Relaxed structures: F-43m CuI(110) on P21/c Ca3WO6(001)

4 cells of CuI(110) on 3 of Ca3WO6(001), with [001] along [010]; the film is strained by −2.2% and −2.9% in the plane and +2.8% along its normal. The learned potential PET-MAD placed the film on the substrate, for up to three pairs of terminations. DFT then relaxed up to 6 Å on each side of the interface, with the rest of the substrate held and the rest of the film rigid, and the same atoms of each slab alone.

The interface (45 Ca, 36 Cu, 36 I, 90 O and 15 W atoms), relaxed in r2SCAN+rVV10:
222
Lattice="0 5.8114 0 -16.5544 0 0 0 0 51.84" pbc="T T F"
O -15.606 4.418 6.561
O -10.088 4.418 6.561
O -4.57 4.418 6.561
O -14.919 1.131 7.091
O -9.401 1.131 7.091
O -3.882 1.131 7.091
Ca -13.762 3.073 7.13
Ca -8.244 3.073 7.13
Ca -2.726 3.073 7.13
W -16.267 5.799 7.529
W -10.748 5.799 7.529
W -5.23 5.799 7.529
O -11.954 1.487 7.724
O -6.436 1.487 7.724
O -0.918 1.487 7.724
O -12.36 4.713 7.836
O -6.842 4.713 7.836
O -1.324 4.713 7.836
Ca -13.49 0.414 9.19
Ca -7.972 0.414 9.19
Ca -2.453 0.414 9.19
Ca -11.102 3.156 9.25
Ca -5.584 3.156 9.25
Ca -0.066 3.156 9.25
O -15.659 5.412 9.2
O -10.141 5.412 9.2
O -4.623 5.412 9.2
O -14.311 2.666 9.435
O -8.793 2.666 9.435
O -3.275 2.666 9.435
O -12.756 4.499 10.729
O -7.238 4.499 10.729
O -1.72 4.499 10.729
O -12.152 1.844 10.81
O -6.634 1.844 10.81
O -1.116 1.844 10.81
W -13.715 2.919 11.245
W -8.197 2.919 11.245
W -2.679 2.919 11.245
Ca -16.463 5.791 11.319
Ca -10.945 5.791 11.319
Ca -5.427 5.791 11.319
O -15.27 3.922 11.666
O -9.752 3.922 11.666
O -4.234 3.922 11.666
O -14.618 1.302 11.828
O -9.1 1.302 11.828
O -3.582 1.302 11.828
O -13.069 3.217 13.057
O -7.551 3.217 13.057
O -2.033 3.217 13.057
Ca -16.376 2.558 13.205
Ca -10.858 2.558 13.205
Ca -5.34 2.558 13.205
Ca -13.802 5.464 13.302
Ca -8.284 5.464 13.302
Ca -2.766 5.464 13.302
O -11.591 0.311 13.45
O -6.073 0.311 13.45
O -0.555 0.311 13.45
O -15.56 4.208 14.679
O -10.042 4.208 14.679
O -4.524 4.208 14.679
O -14.908 1.016 14.841
O -9.39 1.016 14.841
O -3.872 1.016 14.841
W -16.481 0 15.245
W -10.963 0 15.245
W -5.445 0 15.245
Ca -13.722 2.906 15.245
Ca -8.204 2.906 15.245
Ca -2.686 2.906 15.245
O -12.536 4.796 15.65
O -7.018 4.796 15.65
O -1.5 4.796 15.65
O -11.884 1.604 15.812
O -6.365 1.604 15.812
O -0.847 1.604 15.812
O -15.853 5.5 17.04
O -10.335 5.5 17.04
O -4.817 5.5 17.04
Ca -13.642 0.348 17.189
Ca -8.123 0.348 17.189
Ca -2.605 0.348 17.189
Ca -11.068 3.253 17.285
Ca -5.549 3.253 17.285
Ca -0.031 3.253 17.285
O -14.374 2.595 17.434
O -8.856 2.595 17.434
O -3.338 2.595 17.434
O -12.825 4.51 18.662
O -7.307 4.51 18.662
O -1.789 4.51 18.662
O -12.173 1.89 18.825
O -6.655 1.89 18.825
O -1.137 1.89 18.825
Ca -16.505 0 19.229
Ca -10.987 0 19.229
Ca -5.469 0 19.229
W -13.746 2.906 19.229
W -8.228 2.906 19.229
W -2.71 2.906 19.229
O -15.319 3.922 19.633
O -9.801 3.922 19.633
O -4.283 3.922 19.633
O -14.667 1.302 19.795
O -9.149 1.302 19.795
O -3.631 1.302 19.795
O -13.139 3.207 21.038
O -7.597 3.221 21.021
O -2.072 3.223 21.015
Ca -16.411 2.547 21.146
Ca -5.386 2.545 21.137
Ca -10.915 2.555 21.157
Ca -13.87 5.457 21.243
Ca -8.346 5.466 21.269
Ca -2.816 5.464 21.254
O -11.671 0.296 21.431
O -6.132 0.302 21.402
O -0.617 0.321 21.406
O -15.618 4.196 22.581
O -10.112 4.182 22.63
O -4.615 4.15 22.643
O -14.945 1.01 22.822
O -3.934 1.037 22.77
O -9.484 1.072 22.767
W -11.005 0.01 23.23
W -5.503 0 23.21
Ca -8.219 2.921 23.226
Ca -2.699 2.906 23.193
W -16.534 5.793 23.21
Ca -13.804 2.946 23.297
O -7.09 4.83 23.649
O -1.575 4.804 23.608
O -12.557 4.769 23.727
O -6.413 1.595 23.82
O -0.877 1.597 23.813
O -11.964 1.587 23.869
O -15.899 5.388 24.917
O -10.264 5.456 24.897
O -4.787 5.463 24.89
Ca -13.829 0.425 24.98
Ca -2.727 0.426 25.029
Ca -5.346 3.249 25.017
Ca -10.903 3.268 25.087
Ca -8.182 0.417 25.175
Ca -0.072 3.261 25.215
O -8.831 2.543 25.419
O -3.254 2.578 25.415
O -14.53 2.489 25.512
Cu -7.987 3.452 26.782
Cu -3.238 2.769 27.273
Cu -14.613 2.443 27.398
I -6.112 4.862 27.681
I -1.642 4.917 27.651
I -14.226 5.11 27.845
I -10.062 4.913 27.961
Cu -12.25 3.752 28.422
I -3.754 1.992 29.646
I -16.165 2.191 29.644
Cu -1.612 0.536 29.807
I -7.861 2.082 29.777
Cu -5.881 0.482 29.878
Cu -14.183 0.654 30.022
Cu -9.796 0.516 30.079
I -11.976 1.928 30.067
Cu -3.671 3.34 31.904
Cu -16.154 3.374 31.973
Cu -7.767 3.354 31.977
I -5.726 4.915 32.026
I -1.641 4.955 31.978
Cu -11.999 3.496 32.084
I -14.106 4.928 32.065
I -9.86 4.867 32.133
Cu -14.045 0.514 34.191
Cu -9.906 0.514 34.191
Cu -5.768 0.514 34.191
Cu -1.629 0.514 34.191
I -16.114 2.034 34.19
I -11.976 2.034 34.19
I -7.837 2.034 34.19
I -3.699 2.034 34.19
Cu -16.114 3.42 36.365
Cu -11.976 3.42 36.365
Cu -7.837 3.42 36.365
Cu -3.699 3.42 36.365
I -14.045 4.94 36.365
I -9.906 4.94 36.365
I -5.768 4.94 36.365
I -1.629 4.94 36.365
Cu -14.045 0.514 38.54
Cu -9.906 0.514 38.54
Cu -5.768 0.514 38.54
Cu -1.629 0.514 38.54
I -16.114 2.034 38.539
I -11.976 2.034 38.539
I -7.837 2.034 38.539
I -3.699 2.034 38.539
I -14.044 4.905 40.685
I -9.905 4.905 40.685
I -5.767 4.905 40.685
I -1.628 4.905 40.685
Cu -16.112 3.372 40.763
Cu -11.974 3.372 40.763
Cu -7.835 3.372 40.763
Cu -3.696 3.372 40.763
I -16.108 1.916 42.848
I -11.969 1.916 42.848
I -7.831 1.916 42.848
I -3.692 1.916 42.848
Cu -14.032 0.212 43.022
Cu -9.894 0.212 43.022
Cu -5.755 0.212 43.022
Cu -1.616 0.212 43.022
Cu -16.137 4.192 44.022
Cu -11.999 4.192 44.022
Cu -7.86 4.192 44.022
Cu -3.721 4.192 44.022
I -14.066 4.925 45.301
I -9.928 4.925 45.301
I -5.789 4.925 45.301
I -1.651 4.925 45.301

The strained slab of F-43m CuI(110) alone (36 Cu and 36 I atoms), relaxed in r2SCAN+rVV10:
72
Lattice="0 5.8114 0 -16.5544 0 0 0 0 32" pbc="T T F"
I -14.057 4.918 7.098
I -9.908 4.931 7.082
I -5.775 4.93 7.072
I -1.637 4.937 7.059
Cu -16.145 4.119 8.3
Cu -7.838 4.129 8.307
Cu -3.701 4.213 8.359
Cu -11.973 4.35 8.472
Cu -5.734 0.226 9.346
Cu -1.625 0.214 9.344
Cu -13.961 0.245 9.357
Cu -9.944 0.225 9.356
I -16.094 1.894 9.531
I -7.831 1.897 9.53
I -3.681 1.927 9.52
I -11.956 1.967 9.511
Cu -16.103 3.377 11.599
Cu -11.966 3.397 11.61
Cu -7.823 3.377 11.599
Cu -3.687 3.383 11.607
I -14.039 4.917 11.687
I -9.891 4.915 11.689
I -5.758 4.911 11.683
I -1.619 4.909 11.683
Cu -14.036 0.521 13.831
Cu -9.898 0.521 13.831
Cu -5.759 0.521 13.831
Cu -1.62 0.521 13.831
I -16.105 2.042 13.83
I -11.967 2.042 13.83
I -7.828 2.042 13.83
I -3.689 2.042 13.83
Cu -16.105 3.427 16.005
Cu -11.967 3.427 16.005
Cu -7.828 3.427 16.005
Cu -3.69 3.427 16.005
I -14.036 4.947 16.005
I -9.897 4.947 16.005
I -5.759 4.947 16.005
I -1.62 4.947 16.005
Cu -14.036 0.521 18.179
Cu -9.898 0.521 18.179
Cu -5.759 0.521 18.179
Cu -1.62 0.521 18.179
I -16.105 2.042 18.179
I -11.967 2.042 18.179
I -7.828 2.042 18.179
I -3.689 2.042 18.179
I -14.035 4.912 20.325
I -9.896 4.912 20.325
I -5.758 4.912 20.325
I -1.619 4.912 20.325
Cu -16.103 3.379 20.403
Cu -11.965 3.379 20.403
Cu -7.826 3.379 20.403
Cu -3.687 3.379 20.403
I -16.099 1.923 22.488
I -11.96 1.923 22.488
I -7.822 1.923 22.488
I -3.683 1.923 22.488
Cu -14.023 0.219 22.662
Cu -9.885 0.219 22.662
Cu -5.746 0.219 22.662
Cu -1.607 0.219 22.662
Cu -16.128 4.199 23.662
Cu -11.99 4.199 23.662
Cu -7.851 4.199 23.662
Cu -3.712 4.199 23.662
I -14.057 4.932 24.941
I -9.919 4.932 24.941
I -5.78 4.932 24.941
I -1.642 4.932 24.941

The interface (45 Ca, 36 Cu, 36 I, 90 O and 15 W atoms), relaxed in r2SCAN+rVV10:
222
Lattice="0 5.8114 0 -16.5544 0 0 0 0 51.84" pbc="T T F"
O -15.882 5.48 6.538
O -10.364 5.48 6.538
O -4.846 5.48 6.538
Ca -13.874 0.311 6.879
Ca -8.356 0.311 6.879
Ca -2.838 0.311 6.879
O -14.165 2.595 6.86
O -8.647 2.595 6.86
O -3.129 2.595 6.86
Ca -16.302 3.37 6.903
Ca -10.784 3.37 6.903
Ca -5.266 3.37 6.903
O -12.785 4.553 8.154
O -7.267 4.553 8.154
O -1.749 4.553 8.154
O -11.997 1.985 8.337
O -6.479 1.985 8.337
O -0.961 1.985 8.337
Ca -16.481 0.022 8.666
Ca -10.963 0.022 8.666
Ca -5.445 0.022 8.666
W -13.625 2.909 8.66
W -8.107 2.909 8.66
W -2.589 2.909 8.66
O -15.255 3.881 9.043
O -9.737 3.881 9.043
O -4.219 3.881 9.043
O -14.523 1.234 9.143
O -9.005 1.234 9.143
O -3.487 1.234 9.143
O -13.078 3.202 10.489
O -7.56 3.202 10.489
O -2.042 3.202 10.489
Ca -16.372 2.562 10.614
Ca -10.854 2.562 10.614
Ca -5.335 2.562 10.614
Ca -13.797 5.456 10.713
Ca -8.279 5.456 10.713
Ca -2.761 5.456 10.713
O -11.591 0.319 10.873
O -6.073 0.319 10.873
O -0.554 0.319 10.873
O -15.56 4.208 12.09
O -10.042 4.208 12.09
O -4.524 4.208 12.09
O -14.908 1.016 12.253
O -9.39 1.016 12.253
O -3.872 1.016 12.253
W -16.481 0 12.657
W -10.963 0 12.657
W -5.445 0 12.657
Ca -13.722 2.906 12.657
Ca -8.204 2.906 12.657
Ca -2.686 2.906 12.657
O -12.536 4.796 13.061
O -7.018 4.796 13.061
O -1.5 4.796 13.061
O -11.884 1.604 13.223
O -6.365 1.604 13.223
O -0.847 1.604 13.223
O -15.853 5.5 14.452
O -10.335 5.5 14.452
O -4.817 5.5 14.452
Ca -13.642 0.348 14.6
Ca -8.123 0.348 14.6
Ca -2.605 0.348 14.6
Ca -11.068 3.253 14.697
Ca -5.549 3.253 14.697
Ca -0.031 3.253 14.697
O -14.374 2.595 14.845
O -8.856 2.595 14.845
O -3.338 2.595 14.845
O -12.825 4.51 16.074
O -7.307 4.51 16.074
O -1.789 4.51 16.074
O -12.173 1.89 16.236
O -6.655 1.89 16.236
O -1.137 1.89 16.236
Ca -16.505 0 16.64
Ca -10.987 0 16.64
Ca -5.469 0 16.64
W -13.746 2.906 16.64
W -8.228 2.906 16.64
W -2.71 2.906 16.64
O -15.319 3.922 17.045
O -9.801 3.922 17.045
O -4.283 3.922 17.045
O -14.667 1.302 17.207
O -9.149 1.302 17.207
O -3.631 1.302 17.207
O -13.118 3.217 18.435
O -7.6 3.217 18.435
O -2.082 3.217 18.435
Ca -16.425 2.558 18.584
Ca -10.907 2.558 18.584
Ca -5.389 2.558 18.584
Ca -13.851 5.464 18.68
Ca -8.333 5.464 18.68
Ca -2.815 5.464 18.68
O -11.64 0.311 18.829
O -6.122 0.311 18.829
O -0.604 0.311 18.829
O -15.609 4.208 20.058
O -10.091 4.208 20.058
O -4.573 4.208 20.058
O -14.941 0.994 20.246
O -9.418 1.012 20.171
O -3.921 0.998 20.196
W -10.989 0.04 20.62
W -5.481 0.004 20.627
Ca -13.796 2.918 20.618
Ca -8.258 2.888 20.564
Ca -2.715 2.871 20.555
W -16.529 5.806 20.654
O -7.054 4.744 21.037
O -1.547 4.753 21.027
O -11.928 1.643 21.093
O -6.45 1.596 21.149
O -12.55 4.781 21.064
O -0.921 1.589 21.155
O -10.381 5.634 22.419
O -4.927 5.576 22.442
Ca -13.644 0.403 22.499
O -15.964 5.561 22.466
Ca -2.632 0.216 22.567
Ca -8.069 0.294 22.55
O -3.55 2.441 22.64
Ca -11.171 3.384 22.603
O -9.073 2.458 22.735
Ca -0.092 3.199 22.745
Ca -5.703 3.301 22.677
O -14.488 2.492 22.828
O -12.358 1.888 23.953
O -1.369 1.731 24.072
O -6.911 1.798 24.066
O -1.777 4.335 24.085
O -7.264 4.416 24.087
O -12.742 4.643 24.107
W -2.979 2.834 24.316
W -8.441 2.974 24.377
W -13.738 3.163 24.495
O -9.829 4.126 24.637
Ca -10.93 0.311 24.732
O -15.406 3.903 24.684
O -4.338 4 24.661
Ca -5.499 0.139 24.827
Ca -0.184 5.731 24.788
O -3.689 1.495 25.287
O -9.102 1.758 25.6
O -13.612 2.567 26.166
Cu -9.209 1.23 27.464
I -2.915 5.115 27.549
I -7.204 5.223 27.511
Cu -13.222 1.361 27.585
I -15.296 5.466 27.69
I -11.311 5.474 27.768
Cu -0.944 0.462 28.562
Cu -5.063 5.62 28.881
I -9.111 2.486 29.741
I -5.041 2.281 29.813
Cu -6.952 4.04 29.787
Cu -15.424 4.055 29.84
Cu -3.14 4.051 29.849
I -13.331 2.542 29.909
Cu -11.203 3.979 29.899
I -0.956 2.533 29.963
Cu -9.166 1.141 31.946
Cu -0.906 1.046 32.045
Cu -13.296 1.084 32.008
I -7.137 5.324 32.018
Cu -5.077 1.044 32.058
I -2.991 5.344 32.059
I -15.377 5.377 32.061
I -11.216 5.387 32.055
I -13.317 2.441 34.208
I -9.178 2.441 34.208
I -5.04 2.441 34.208
I -0.901 2.441 34.208
Cu -15.386 3.961 34.209
Cu -11.248 3.961 34.209
Cu -7.109 3.961 34.209
Cu -2.97 3.961 34.209
Cu -13.317 1.055 36.383
Cu -9.178 1.055 36.383
Cu -5.04 1.055 36.383
Cu -0.901 1.055 36.383
I -15.386 5.346 36.383
I -11.248 5.346 36.383
I -7.109 5.346 36.383
I -2.97 5.346 36.383
I -13.317 2.441 38.557
I -9.178 2.441 38.557
I -5.04 2.441 38.557
I -0.901 2.441 38.557
Cu -15.386 3.961 38.557
Cu -11.248 3.961 38.557
Cu -7.109 3.961 38.557
Cu -2.97 3.961 38.557
I -15.385 5.381 40.703
I -11.247 5.381 40.703
I -7.108 5.381 40.703
I -2.969 5.381 40.703
Cu -13.315 1.103 40.781
Cu -9.176 1.103 40.781
Cu -5.037 1.103 40.781
Cu -0.899 1.103 40.781
I -13.311 2.559 42.866
I -9.172 2.559 42.866
I -5.033 2.559 42.866
I -0.895 2.559 42.866
Cu -15.373 4.263 43.04
Cu -11.235 4.263 43.04
Cu -7.096 4.263 43.04
Cu -2.958 4.263 43.04
Cu -13.34 0.283 44.04
Cu -9.201 0.283 44.04
Cu -5.063 0.283 44.04
Cu -0.924 0.283 44.04
I -15.408 5.362 45.319
I -11.269 5.362 45.319
I -7.13 5.362 45.319
I -2.992 5.362 45.319
